Relaxed structures: I4/mmm Sr4As2O(001) on P2/c MgWO4(010)

1 cell of Sr4As2O(001) on 1 of MgWO4(010), with [100] along [100]; the film is strained by +1.5% and −3.8% in the plane and +0.8% along its normal. The learned potential PET-MAD placed the film on the substrate, for up to three pairs of terminations. DFT then relaxed up to 6 Å on each side of the interface, with the rest of the substrate held and the rest of the film rigid, and the same atoms of each slab alone.

The interface (6 As, 8 Mg, 35 O, 12 Sr and 8 W atoms), relaxed in r2SCAN+rVV10:
69
Lattice="4.658 0 0 0.0375 4.9075 0 0 0 60.48" pbc="T T F"
O 3.467 2.796 7.509
O 1.235 4.578 7.505
Mg 4.661 1.234 8.054
W 2.349 3.686 8.567
O 3.353 0.274 9.087
O 1.312 2.193 9.089
O 3.372 2.739 10.271
O 1.337 4.63 10.268
W 2.339 1.23 10.738
Mg 0.028 3.682 11.53
O 3.526 0.475 11.841
O 1.146 1.978 11.839
O 3.554 2.936 13.2
O 1.161 4.426 13.2
Mg 0.009 1.227 13.477
W 2.357 3.681 14.309
O 3.345 0.318 14.736
O 1.331 2.136 14.736
O 3.364 2.771 15.947
O 1.35 4.59 15.947
W 2.338 1.227 16.374
Mg 0.028 3.681 17.206
O 3.535 0.482 17.483
O 1.142 1.972 17.483
O 3.554 2.936 18.851
O 1.161 4.426 18.851
Mg 0.009 1.227 19.128
W 2.357 3.681 19.96
O 3.345 0.318 20.387
O 1.331 2.136 20.387
O 3.364 2.771 21.598
O 1.35 4.59 21.598
W 2.338 1.227 22.025
Mg 0.028 3.681 22.857
O 3.535 0.482 23.134
O 1.142 1.972 23.134
O 3.544 2.939 24.524
O 1.166 4.421 24.524
Mg 4.665 1.226 24.787
W 2.355 3.679 25.64
O 3.338 0.319 26.04
O 1.332 2.132 26.038
O 3.383 2.78 27.293
O 1.32 4.579 27.292
W 2.332 1.225 27.659
Mg 4.679 3.679 28.655
O 3.445 0.449 28.821
O 1.216 2 28.818
Sr 2.325 1.221 30.987
As 4.674 3.675 31.505
Sr 2.342 3.673 33.749
O 2.323 1.219 33.758
Sr 4.652 1.219 33.762
As 4.67 3.672 35.98
Sr 2.323 1.218 36.588
Sr 4.671 3.672 39.103
As 2.322 1.219 39.71
Sr 4.651 1.219 41.951
Sr 2.342 3.672 41.952
O 4.671 3.672 41.951
As 2.323 1.219 44.192
Sr 4.671 3.672 44.8
Sr 2.323 1.218 47.315
As 4.67 3.672 47.922
Sr 4.65 1.221 50.184
Sr 2.337 3.674 50.243
O 2.321 1.217 50.377
As 4.666 3.668 52.43
Sr 2.324 1.226 52.971

The strained slab of I4/mmm Sr4As2O(001) alone (6 As, 3 O and 12 Sr atoms), relaxed in r2SCAN+rVV10:
21
Lattice="4.658 0 0 0.0375 4.9075 0 0 0 35.84" pbc="T T F"
Sr 2.294 1.201 6.922
As 4.641 3.654 7.435
O 2.293 1.2 9.488
Sr 2.312 3.655 9.617
Sr 4.622 1.201 9.688
As 4.641 3.654 11.946
Sr 2.293 1.2 12.553
Sr 4.641 3.653 15.068
As 2.293 1.2 15.676
Sr 4.621 1.2 17.916
Sr 2.312 3.654 17.918
O 4.641 3.654 17.917
As 2.293 1.2 20.158
Sr 4.641 3.653 20.765
Sr 2.293 1.2 23.281
As 4.641 3.654 23.888
Sr 4.621 1.202 26.15
Sr 2.307 3.655 26.209
O 2.292 1.199 26.343
As 4.637 3.65 28.396
Sr 2.294 1.207 28.937
